Relaxed structures from a DFT study of these cases:
- a Si dangling bond (backed by three C) with added F near the interface of SiO2 on the polar faces of 4H-SiC (model 2)
- a Si dangling bond (backed by three C) near the interface of SiO2 on the polar faces of 4H-SiC (model 2)

They can include metastable forms and reference structures, such as a clean host or a free molecule. Learned potentials proposed many of the starting structures, and made any amorphous part.

A periodic cell (C91FH8O62Si119, net moment 1 μB), relaxed in r2SCAN:
281
Lattice="11.0972 0 0 -0.4268 11.089 0 -0.5752 0.4311 25.8088" pbc="T T T"
C 1.587 0.619 0.645
C 9.678 1.325 0.623
C 7.058 10.173 0.648
C 3.685 2.862 0.682
C 8.805 4.254 0.687
C 5.816 5.063 0.691
C 2.794 5.789 0.692
C -0.187 6.495 0.732
C 7.943 7.248 0.731
C 4.958 7.99 0.74
C 1.962 8.734 0.73
C 10.091 9.478 0.728
C 4.114 10.981 0.68
C 6.677 2.058 0.752
C 0.707 3.548 0.766
Si 8.79 10.705 1.239
Si 6.245 0.351 1.343
Si 3.26 1.132 1.324
Si 0.28 1.816 1.317
Si 8.387 2.54 1.317
Si 5.396 3.307 1.308
Si 10.499 4.755 1.341
Si 7.544 5.52 1.319
Si 4.508 6.283 1.328
Si 1.53 7.018 1.331
Si 9.643 7.75 1.314
Si 6.658 8.458 1.349
Si 3.677 9.224 1.288
Si 0.709 9.987 1.287
Si 2.4 4.066 1.359
C 8.754 10.725 3.135
C 6.232 0.349 3.231
C 3.257 1.111 3.22
C 0.266 1.818 3.216
C 8.377 2.561 3.215
C 5.392 3.325 3.211
C 2.401 4.057 3.245
C 10.498 4.746 3.203
C 7.528 5.522 3.22
C 4.527 6.269 3.226
C 1.551 7.01 3.21
C 9.655 7.748 3.198
C 6.666 8.482 3.239
C 3.68 9.244 3.206
C 0.699 9.988 3.181
Si 10.053 9.521 3.731
Si 9.648 1.333 3.837
Si 6.667 2.082 3.849
Si -0.163 6.467 3.76
Si 1.97 8.748 3.809
Si 7.086 10.212 3.846
Si 1.551 0.605 3.853
Si 3.688 2.832 3.865
Si 0.691 3.544 3.863
Si 8.796 4.28 3.855
Si 5.817 5.042 3.854
Si 2.827 5.781 3.865
Si 7.957 7.253 3.855
Si 4.955 7.998 3.853
Si 4.1 10.96 3.857
C -0.13 6.422 5.592
C 10.055 9.571 5.568
C 9.657 1.345 5.734
C 6.662 2.088 5.742
C 8.801 4.283 5.746
C 5.819 5.04 5.747
C 7.967 7.256 5.744
C 4.946 7.999 5.742
C 1.943 8.735 5.746
C 7.09 10.226 5.734
C 4.092 10.955 5.749
C 1.554 0.61 5.752
C 3.687 2.828 5.76
C 0.696 3.548 5.759
C 2.834 5.775 5.754
Si 0.177 8.219 5.978
Si 10.939 0.116 6.361
Si 7.95 0.865 6.37
Si 4.962 1.592 6.394
Si 1.98 2.33 6.401
Si 10.083 3.061 6.394
Si 7.096 3.81 6.394
Si 4.116 4.553 6.4
Si 1.129 5.28 6.376
Si 9.263 6 6.367
Si 6.249 6.766 6.371
Si 3.235 7.498 6.386
Si 8.392 9.008 6.353
Si 5.382 9.727 6.37
Si 2.387 10.464 6.402
F 10.24 7.924 7.204
C 7.957 0.884 8.259
C 4.972 1.601 8.299
C 1.981 2.333 8.305
C 10.093 3.059 8.301
C 7.098 3.816 8.302
C 4.111 4.559 8.305
C 1.125 5.298 8.302
C 9.272 5.978 8.288
C 6.256 6.763 8.263
C 3.249 7.505 8.27
C 8.38 9.019 8.274
C 5.388 9.729 8.259
C 2.414 10.471 8.303
C -0.581 11.184 8.286
Si 7.993 7.242 8.847
C 0.345 8.264 8.844
Si 1.546 0.605 8.933
Si 9.662 1.34 8.927
Si 6.681 2.096 8.931
Si 3.689 2.832 8.937
Si 0.698 3.565 8.94
Si 8.81 4.287 8.944
Si 5.82 5.051 8.933
Si 2.83 5.792 8.945
Si 4.955 7.987 8.86
Si 7.102 10.252 8.855
Si 4.126 10.961 8.918
Si -0.141 6.487 9.047
Si 2.063 8.762 9.002
Si 10.073 9.499 9.027
C 7.998 7.233 10.703
C 4.939 7.977 10.719
C 7.109 10.258 10.704
C 1.544 0.609 10.833
C 9.66 1.345 10.84
C 6.687 2.092 10.839
C 3.691 2.833 10.832
C 0.699 3.566 10.845
C 8.807 4.295 10.85
C 5.816 5.048 10.844
C 4.13 10.955 10.813
C 2.832 5.796 10.862
C -0.145 6.492 10.934
C 2.03 8.757 10.897
C 10.067 9.496 10.907
Si 6.686 8.489 11.144
Si 6.274 0.35 11.433
Si 3.265 1.097 11.441
Si 7.53 5.56 11.442
Si 0.263 1.848 11.49
Si 8.392 2.576 11.506
Si 5.402 3.312 11.486
Si 2.408 4.065 11.489
Si 10.508 4.778 11.516
Si 4.544 6.29 11.492
Si 1.571 7.041 11.538
Si 9.643 7.739 11.482
Si 3.742 9.222 11.471
Si 0.712 9.971 11.49
Si 8.773 10.712 11.468
C 6.678 8.478 12.872
C 6.301 0.317 13.345
C 3.273 1.085 13.326
C 7.512 5.592 13.345
C 0.247 1.858 13.419
C 5.408 3.287 13.412
C 2.412 4.069 13.394
C 10.497 4.801 13.4
C 9.611 7.739 13.41
C 3.776 9.215 13.373
C 0.713 9.968 13.382
C 8.76 10.669 13.361
C 8.403 2.577 13.453
C 4.554 6.299 13.485
C 1.565 7.083 13.457
Si 7.783 7.424 13.892
Si 5.214 8.064 13.915
Si 10.078 9.457 13.92
Si 7.046 9.975 13.876
Si 4.169 10.956 13.888
Si 1.55 0.619 13.954
Si 9.65 1.267 14.049
Si 6.703 2.025 14.019
Si 3.677 2.797 13.977
Si 0.686 3.597 14.037
Si 8.781 4.362 14.003
Si 5.844 5.036 13.987
Si -0.174 6.538 14.009
Si 2.811 5.808 14.076
Si 2.061 8.833 14.067
C 6.685 8.499 15.194
H 1.526 0.637 15.42
O 4.254 10.925 15.518
O 3.598 2.678 15.603
O 8.622 4.516 15.642
O 6.013 5.026 15.624
O -0.042 6.402 15.646
O 9.986 9.433 15.551
O 9.736 0.927 15.682
O 6.763 1.896 15.652
O 0.708 3.856 15.683
O 2.52 5.743 15.72
O 2.241 9.236 15.703
Si 1.026 5.351 16.302
H 6.699 8.511 16.279
Si 3.179 10.291 16.549
Si 9.604 10.637 16.531
Si 7.322 4.825 16.568
Si 3.566 2.053 17.084
O 2.921 0.543 17.2
Si 6.588 2.131 17.242
O 7.538 6.096 17.517
O 8.332 10.218 17.466
O -0.238 10.804 17.528
O 7.052 3.627 17.594
O 5.058 1.934 17.672
O 4.051 9.568 17.689
O 0.853 5.469 17.899
O 2.764 3.114 18.012
O 7.499 1.225 18.184
O 5.784 7.719 18.469
Si 7.926 11.104 18.77
O 0.735 1.847 18.884
Si 6.913 6.652 18.892
Si 4.487 8.581 18.865
Si 0.171 0.382 18.989
O 3.267 7.565 19.082
Si 1.925 2.79 19.359
O 9.728 0.466 19.491
Si 0.55 5.408 19.49
O 8.109 7.473 19.576
O 6.352 5.503 19.918
O 10.113 5.779 19.881
O -0.493 8.371 19.929
O 7.06 10.378 19.911
O 1.097 3.997 20.02
O 0.682 10.67 20.04
O 3.785 5.25 20.277
Si 9.508 7.232 20.307
O 4.757 9.335 20.276
O 5.315 0.805 20.357
O 2.928 2.111 20.419
O 1.413 6.445 20.374
Si 2.994 6.652 20.373
Si 5.694 10.56 20.753
Si 5.227 4.845 20.893
Si 0.2 9.441 20.944
Si 4.36 1.86 21.11
O 5.23 3.236 21.072
O 3.503 7.39 21.712
O 1.401 8.859 21.831
O 9.171 7.457 21.882
O 10.136 9.905 21.982
O 6.024 10.614 22.339
O 5.357 5.434 22.404
O 4.002 1.204 22.554
Si 2.711 8.417 22.655
Si 9.345 8.776 22.813
O 3.552 9.72 23.096
O 8.003 9.398 23.419
Si 6.988 10.64 23.631
Si 3.099 11.182 23.616
O 8.136 0.996 23.76
Si 5.497 4.699 23.829
O 1.48 11.061 23.837
O 7.014 4.188 23.917
O 4.584 3.36 24.026
O 2.712 4.928 24.037
O 2.448 7.627 24.037
O -0.424 1.147 24.058
O 1.893 2.495 24.102
O 10.241 8.301 24.075
O 9.36 3.376 24.167
O 0.454 6.011 24.2
O 8.959 6.008 24.178
Si 1.09 1.16 24.596
Si 9.283 1.807 24.569
Si 3.074 3.459 24.641
Si 8.38 4.578 24.655
Si 1.996 6.214 24.666
Si 10.26 6.818 24.715
O 4.133 0.561 25.047
O 5.224 5.761 25.043
O 6.203 10.381 25.025
H 7.322 7.697 25.444
H 1.37 9.154 25.445
H 9.546 9.873 25.445
H 6.089 2.431 25.468
H 0.15 3.985 25.481
H 4.417 8.41 25.454

A periodic cell (C91FH8O62Si119, net moment 1 μB), relaxed in r2SCAN:
281
Lattice="11.0972 0 0 -0.4268 11.089 0 -0.5752 0.4311 25.8088" pbc="T T T"
C 1.591 0.625 0.637
C 9.684 1.326 0.627
C 3.69 2.862 0.678
C 8.816 4.257 0.699
C 5.821 5.061 0.691
C 2.801 5.786 0.683
C -0.182 6.497 0.731
C 7.946 7.245 0.722
C 4.971 7.983 0.717
C 1.966 8.733 0.722
C 10.093 9.477 0.724
C 7.066 10.174 0.651
C 4.125 10.986 0.661
C 6.686 2.061 0.754
C 0.708 3.555 0.779
Si 8.798 10.705 1.246
Si 6.254 0.351 1.34
Si 3.265 1.13 1.317
Si 0.286 1.82 1.319
Si 8.396 2.542 1.323
Si 5.4 3.306 1.307
Si 7.549 5.521 1.321
Si 4.512 6.283 1.321
Si 1.535 7.012 1.327
Si 9.644 7.748 1.31
Si 6.665 8.456 1.341
Si 3.695 9.226 1.252
Si 0.71 9.992 1.278
Si 2.406 4.067 1.359
Si 10.508 4.768 1.365
C 8.767 10.721 3.141
C 6.244 0.353 3.23
C 3.261 1.108 3.217
C 0.271 1.824 3.22
C 8.387 2.565 3.223
C 5.395 3.322 3.212
C 2.407 4.054 3.246
C 10.509 4.775 3.235
C 7.528 5.52 3.223
C 4.531 6.269 3.222
C 1.564 6.997 3.198
C 9.636 7.742 3.189
C 6.672 8.481 3.234
C 3.708 9.252 3.15
C 0.701 9.998 3.163
Si 10.067 9.492 3.745
Si 1.551 0.6 3.846
Si 9.657 1.33 3.836
Si 6.675 2.083 3.846
Si -0.158 6.522 3.811
Si 7.954 7.25 3.847
Si 4.957 8.004 3.834
Si 1.994 8.751 3.756
Si 7.097 10.211 3.841
Si 4.108 10.955 3.84
Si 3.69 2.827 3.861
Si 0.695 3.553 3.865
Si 8.805 4.289 3.86
Si 5.816 5.041 3.85
Si 2.828 5.78 3.858
C 2.057 8.758 5.62
C 10.022 9.538 5.603
C 9.661 1.343 5.738
C 6.667 2.088 5.743
C 5.812 5.036 5.747
C -0.163 6.463 5.706
C 7.962 7.25 5.747
C 4.959 7.994 5.735
Si 0.27 8.254 5.683
C 7.096 10.218 5.737
C 4.105 10.96 5.741
C 1.547 0.592 5.757
C 3.683 2.822 5.761
C 0.698 3.551 5.764
C 8.801 4.291 5.754
C 2.823 5.778 5.757
Si 8.398 8.991 6.344
Si 7.954 0.861 6.363
Si 4.965 1.59 6.385
Si 1.975 2.318 6.396
Si 10.085 3.062 6.388
Si 7.094 3.809 6.388
Si 4.105 4.551 6.394
Si 1.117 5.285 6.393
Si 9.25 6.013 6.371
Si 6.244 6.763 6.364
Si 3.236 7.514 6.356
Si 5.385 9.722 6.356
Si 2.405 10.44 6.372
Si 10.496 11.183 6.369
F 0.312 8.609 7.357
C 7.955 0.875 8.257
C 4.963 1.589 8.297
C 1.974 2.318 8.307
C 10.088 3.058 8.302
C 7.092 3.813 8.3
C 4.101 4.552 8.305
C 1.12 5.282 8.314
C 9.26 6.005 8.271
C 6.243 6.759 8.264
C 3.211 7.507 8.268
C 8.411 8.98 8.258
C 5.388 9.718 8.255
C 2.392 10.436 8.305
C -0.594 11.17 8.307
Si 7.978 7.237 8.85
C 0.269 8.238 8.828
Si 7.107 10.239 8.839
Si 1.539 0.591 8.935
Si 9.654 1.34 8.931
Si 6.674 2.087 8.926
Si 3.682 2.822 8.933
Si 0.695 3.548 8.942
Si 8.804 4.287 8.931
Si 5.809 5.045 8.931
Si 2.823 5.785 8.947
Si 4.936 7.983 8.855
Si 4.116 10.946 8.912
Si -0.171 6.436 9.026
Si 2.057 8.749 9.08
Si 10.017 9.52 9.084
C 7.986 7.23 10.706
C 4.925 7.973 10.72
C 7.108 10.248 10.695
C 1.536 0.603 10.841
C 9.651 1.344 10.846
C 6.681 2.088 10.837
C 3.684 2.827 10.832
C 0.693 3.563 10.847
C 8.802 4.3 10.841
C 5.807 5.043 10.843
C 4.122 10.947 10.814
C 2.824 5.793 10.867
C -0.153 6.51 10.914
C 2.019 8.753 10.933
C 10.052 9.493 10.938
Si 6.672 8.485 11.145
Si 6.267 0.345 11.427
Si 3.259 1.092 11.444
Si 7.519 5.556 11.441
Si 0.255 1.846 11.495
Si 8.385 2.577 11.504
Si 5.394 3.307 11.485
Si 2.402 4.059 11.491
Si 10.502 4.781 11.508
Si 4.537 6.285 11.495
Si 9.624 7.735 11.494
Si 3.738 9.219 11.487
Si 0.703 9.976 11.514
Si 8.757 10.715 11.484
Si 1.566 7.033 11.552
C 6.668 8.477 12.873
C 6.295 0.314 13.342
C 3.267 1.081 13.329
C 7.503 5.59 13.343
C 0.239 1.857 13.424
C 5.401 3.284 13.41
C 2.405 4.066 13.395
C 10.492 4.805 13.392
C 9.602 7.736 13.418
C 3.77 9.212 13.383
C 0.703 9.968 13.399
C 8.748 10.669 13.372
C 8.396 2.579 13.452
C 4.547 6.296 13.489
C 1.555 7.079 13.466
Si 7.772 7.421 13.895
Si 5.207 8.06 13.921
Si 10.067 9.456 13.93
Si 7.035 9.972 13.881
Si 4.164 10.955 13.893
Si 1.544 0.622 13.964
Si 6.697 2.023 14.018
Si 3.671 2.794 13.978
Si 0.679 3.597 14.036
Si 8.774 4.363 13.999
Si 5.837 5.03 13.988
Si -0.182 6.536 14.018
Si 9.642 1.269 14.056
Si 2.804 5.802 14.081
Si 2.055 8.832 14.08
C 6.676 8.495 15.197
H 1.521 0.645 15.43
O 4.252 10.925 15.522
O 3.593 2.678 15.602
O 8.622 4.522 15.637
O 6.011 5.018 15.624
O 9.975 9.429 15.56
O 9.731 0.927 15.687
O 6.759 1.893 15.651
O 0.696 3.855 15.681
O 2.513 5.738 15.724
O -0.051 6.398 15.652
O 2.238 9.239 15.712
Si 1.019 5.346 16.308
H 6.692 8.506 16.282
Si 9.599 10.637 16.54
Si 7.324 4.824 16.567
Si 3.179 10.295 16.557
Si 3.562 2.06 17.086
O 2.922 0.549 17.203
Si 6.587 2.131 17.243
O 7.534 6.099 17.511
O 8.329 10.216 17.473
O -0.24 10.806 17.529
O 7.064 3.623 17.591
O 5.055 1.948 17.671
O 4.052 9.572 17.695
O 0.847 5.464 17.903
O 2.755 3.123 18.006
O 7.488 1.217 18.183
O 5.79 7.727 18.467
Si 7.923 11.104 18.776
O 0.734 1.852 18.88
Si 6.916 6.657 18.89
Si 4.491 8.583 18.871
Si 0.169 0.388 18.991
O 3.274 7.563 19.083
Si 1.924 2.793 19.357
O 9.726 0.476 19.489
Si 0.551 5.409 19.498
O 8.117 7.475 19.566
O 6.354 5.508 19.913
O 10.115 5.781 19.887
O -0.488 8.373 19.93
O 7.065 10.375 19.919
O 1.099 3.998 20.026
O 0.68 10.675 20.04
O 5.323 0.806 20.348
O 3.79 5.251 20.281
Si 9.511 7.236 20.308
O 4.761 9.336 20.281
O 2.937 2.111 20.404
O 1.418 6.447 20.375
Si 3 6.653 20.377
Si 5.697 10.562 20.759
Si 5.234 4.846 20.894
Si 0.204 9.444 20.946
Si 4.367 1.862 21.1
O 5.237 3.237 21.061
O 3.511 7.394 21.713
O 1.412 8.864 21.824
O 9.165 7.462 21.88
O 10.141 9.905 21.983
O 6.025 10.623 22.343
O 5.373 5.431 22.403
O 4.003 1.206 22.539
Si 2.716 8.422 22.656
Si 9.347 8.777 22.815
O 3.558 9.724 23.098
O 8.005 9.404 23.416
Si 6.993 10.647 23.635
Si 3.103 11.19 23.611
O 8.142 1.003 23.76
Si 5.507 4.697 23.831
O 1.486 11.067 23.833
O 7.022 4.186 23.93
O 4.59 3.36 24.019
O 2.719 4.929 24.026
O 2.448 7.628 24.032
O -0.42 1.149 24.053
O 1.897 2.501 24.093
O 10.245 8.298 24.072
O 9.369 3.379 24.174
O 0.458 6.009 24.197
O 8.962 6.008 24.178
Si 1.094 1.167 24.591
Si 9.29 1.809 24.574
Si 3.08 3.461 24.636
Si 8.389 4.579 24.667
Si 2.001 6.211 24.661
Si 10.264 6.815 24.717
O 4.143 0.589 25.032
O 5.228 5.759 25.042
O 6.209 10.387 25.026
H 7.318 7.687 25.436
H 4.448 8.381 25.432
H 1.357 9.145 25.437
H 9.538 9.871 25.441
H 6.102 2.435 25.47
H 0.141 4.001 25.493

A periodic cell (C91FH8O62Si119, charge +1), relaxed in r2SCAN:
281
Lattice="11.0972 0 0 -0.4268 11.089 0 -0.5752 0.4311 25.8088" pbc="T T T"
C 1.59 0.626 0.64
C 9.684 1.329 0.626
C 7.065 10.176 0.646
C 3.69 2.864 0.677
C 8.816 4.258 0.697
C 5.822 5.063 0.685
C 2.799 5.789 0.687
C -0.183 6.497 0.73
C 7.951 7.247 0.73
C 4.974 7.983 0.711
C 1.967 8.735 0.719
C 10.094 9.479 0.723
C 4.125 10.991 0.653
C 6.686 2.063 0.752
C 0.709 3.555 0.778
Si 3.7 9.23 1.234
Si 8.796 10.709 1.233
Si 6.254 0.354 1.333
Si 3.265 1.133 1.311
Si 0.285 1.821 1.314
Si 8.395 2.544 1.317
Si 5.4 3.308 1.3
Si 7.549 5.52 1.315
Si 4.513 6.284 1.314
Si 1.532 7.015 1.318
Si 9.65 7.75 1.305
Si 6.666 8.459 1.335
Si 0.711 9.993 1.268
Si 2.407 4.068 1.353
Si 10.507 4.766 1.352
C 3.721 9.257 3.14
C 8.762 10.728 3.136
C 6.245 0.355 3.226
C 3.262 1.11 3.215
C 0.271 1.823 3.219
C 8.386 2.565 3.22
C 5.396 3.325 3.209
C 2.406 4.057 3.244
C 10.506 4.764 3.232
C 7.529 5.522 3.221
C 4.529 6.272 3.218
C 1.55 7.011 3.204
C 9.654 7.747 3.198
C 6.676 8.483 3.231
C 0.7 9.988 3.167
Si 2.027 8.764 3.722
Si 10.048 9.516 3.716
Si 1.554 0.603 3.843
Si 9.656 1.336 3.834
Si 6.674 2.085 3.844
Si 5.815 5.042 3.847
Si -0.167 6.487 3.776
Si 7.953 7.25 3.845
Si 4.963 8.002 3.829
Si 7.092 10.213 3.838
Si 4.113 10.962 3.835
Si 3.692 2.83 3.858
Si 0.7 3.547 3.863
Si 8.797 4.285 3.857
Si 2.829 5.781 3.855
C 2.024 8.751 5.588
C 10.049 9.51 5.582
C 9.664 1.335 5.736
C 6.667 2.088 5.741
C 5.812 5.038 5.744
C -0.158 6.496 5.686
C 7.956 7.25 5.742
C 4.952 7.999 5.731
C 7.105 10.218 5.734
C 4.105 10.955 5.738
C 1.549 0.597 5.753
C 3.683 2.822 5.758
C 0.695 3.558 5.762
C 8.806 4.292 5.752
C 2.824 5.778 5.752
Si 0.271 8.253 5.811
Si 8.395 8.982 6.341
Si 7.953 0.863 6.367
Si 4.964 1.59 6.389
Si 1.977 2.324 6.4
Si 10.085 3.058 6.393
Si 7.092 3.81 6.391
Si 4.108 4.549 6.396
Si 1.127 5.285 6.391
Si 9.237 6.016 6.368
Si 6.236 6.761 6.367
Si 3.234 7.509 6.351
Si 5.389 9.723 6.36
Si 2.401 10.449 6.369
Si 10.507 11.186 6.368
F 0.361 8.638 7.399
C 7.955 0.876 8.256
C 4.962 1.591 8.296
C 1.974 2.319 8.305
C 10.088 3.057 8.3
C 7.091 3.815 8.299
C 4.1 4.555 8.303
C 1.117 5.286 8.308
C 9.263 6.006 8.265
C 6.241 6.761 8.261
C 3.205 7.513 8.264
C 8.416 8.982 8.253
C 5.39 9.719 8.253
C 2.391 10.432 8.302
C -0.594 11.166 8.303
Si 7.106 10.243 8.843
Si 1.54 0.592 8.939
Si 9.652 1.34 8.936
Si 6.674 2.089 8.931
Si 3.683 2.824 8.938
Si 0.694 3.547 8.946
Si 8.803 4.285 8.935
Si 5.808 5.047 8.936
Si 2.823 5.787 8.949
Si 7.977 7.238 8.852
Si 4.936 7.987 8.859
C 0.267 8.238 8.874
Si 4.118 10.948 8.918
Si -0.174 6.428 9.037
Si 2.067 8.754 9.106
Si 10.008 9.527 9.102
C 7.987 7.233 10.703
C 4.925 7.976 10.72
C 7.109 10.251 10.694
C 1.537 0.605 10.839
C 9.652 1.346 10.845
C 6.682 2.091 10.837
C 3.684 2.829 10.832
C 0.693 3.567 10.845
C 8.803 4.303 10.838
C 5.806 5.046 10.842
C 4.123 10.95 10.814
C 2.823 5.797 10.864
C -0.152 6.516 10.916
C 2.024 8.758 10.948
C 10.051 9.498 10.947
Si 6.673 8.487 11.147
Si 6.268 0.348 11.432
Si 3.26 1.095 11.449
Si 7.519 5.559 11.444
Si 0.256 1.849 11.5
Si 8.385 2.58 11.509
Si 5.395 3.31 11.49
Si 2.403 4.062 11.494
Si 10.502 4.783 11.513
Si 4.537 6.287 11.5
Si 9.622 7.739 11.503
Si 3.744 9.224 11.499
Si 0.704 9.982 11.525
Si 8.755 10.72 11.493
Si 1.569 7.036 11.562
C 6.669 8.48 12.875
C 6.296 0.318 13.343
C 3.267 1.084 13.331
C 7.504 5.594 13.341
C 0.24 1.861 13.423
C 5.402 3.287 13.41
C 2.406 4.07 13.394
C 10.493 4.809 13.392
C 9.603 7.739 13.421
C 3.772 9.216 13.389
C 0.703 9.973 13.405
C 8.748 10.673 13.376
C 8.398 2.583 13.452
C 4.547 6.298 13.489
C 1.556 7.082 13.47
Si 7.772 7.424 13.899
Si 5.209 8.063 13.926
Si 10.067 9.46 13.938
Si 7.035 9.975 13.886
Si 4.166 10.959 13.9
Si 1.545 0.627 13.971
Si 6.698 2.027 14.023
Si 3.672 2.798 13.981
Si 0.681 3.602 14.04
Si 8.775 4.368 14.002
Si 5.839 5.034 13.992
Si -0.181 6.539 14.024
Si 9.643 1.273 14.062
Si 2.805 5.805 14.087
Si 2.057 8.837 14.089
C 6.678 8.497 15.199
H 1.522 0.655 15.436
O 4.255 10.929 15.526
O 3.593 2.685 15.603
O 8.625 4.529 15.636
O 6.016 5.023 15.625
O 9.973 9.431 15.563
O 9.735 0.93 15.688
O 6.761 1.896 15.653
O 0.696 3.859 15.681
O 2.513 5.74 15.726
O -0.05 6.401 15.655
O 2.239 9.246 15.715
Si 1.019 5.349 16.316
H 6.694 8.507 16.284
Si 9.601 10.64 16.546
Si 7.328 4.831 16.572
Si 3.18 10.302 16.565
Si 3.562 2.07 17.09
O 2.922 0.558 17.202
Si 6.589 2.136 17.247
O 7.539 6.107 17.512
O 8.328 10.22 17.474
O -0.236 10.809 17.531
O 7.071 3.628 17.592
O 5.056 1.96 17.671
O 4.051 9.578 17.701
O 0.846 5.468 17.908
O 2.755 3.134 18.006
O 7.487 1.219 18.186
O 5.79 7.732 18.464
Si 7.924 11.109 18.779
O 0.736 1.858 18.874
Si 6.917 6.664 18.891
Si 4.492 8.585 18.873
Si 0.172 0.395 18.991
O 3.275 7.565 19.087
Si 1.923 2.801 19.357
O 9.728 0.481 19.49
Si 0.549 5.413 19.504
O 8.114 7.482 19.574
O 6.353 5.511 19.909
O 10.114 5.787 19.892
O -0.489 8.38 19.934
O 7.068 10.379 19.923
O 1.096 4.001 20.031
O 0.683 10.684 20.042
O 5.322 0.807 20.349
O 3.788 5.251 20.285
Si 9.51 7.242 20.31
O 4.763 9.335 20.286
O 2.937 2.116 20.402
O 1.417 6.452 20.38
Si 2.999 6.654 20.379
Si 5.698 10.563 20.756
Si 5.236 4.848 20.889
Si 0.207 9.452 20.945
Si 4.367 1.866 21.095
O 5.239 3.239 21.064
O 3.509 7.392 21.72
O 1.414 8.875 21.828
O 9.169 7.469 21.886
O 10.146 9.915 21.988
O 6.024 10.624 22.344
O 5.378 5.434 22.401
O 4 1.213 22.538
Si 2.718 8.426 22.655
Si 9.35 8.787 22.814
O 3.562 9.724 23.109
O 8.013 9.413 23.428
Si 6.991 10.649 23.631
Si 3.108 11.194 23.605
O 8.133 1.009 23.768
Si 5.507 4.699 23.825
O 1.49 11.067 23.841
O 7.02 4.18 23.935
O 4.591 3.363 24.024
O 2.721 4.934 24.032
O 2.442 7.635 24.037
O -0.423 1.145 24.058
O 1.89 2.507 24.099
O 10.245 8.305 24.078
O 9.375 3.383 24.176
O 0.455 6.006 24.201
O 8.956 6.013 24.181
Si 1.094 1.167 24.587
Si 9.288 1.812 24.567
Si 3.079 3.463 24.631
Si 8.389 4.581 24.659
Si 1.999 6.217 24.656
Si 10.262 6.819 24.707
O 4.147 0.602 25.03
O 5.232 5.763 25.04
O 6.205 10.387 25.026
H 7.334 7.693 25.442
H 4.454 8.38 25.426
H 1.357 9.146 25.434
H 9.537 9.869 25.44
H 6.101 2.437 25.468
H 0.141 4.001 25.492
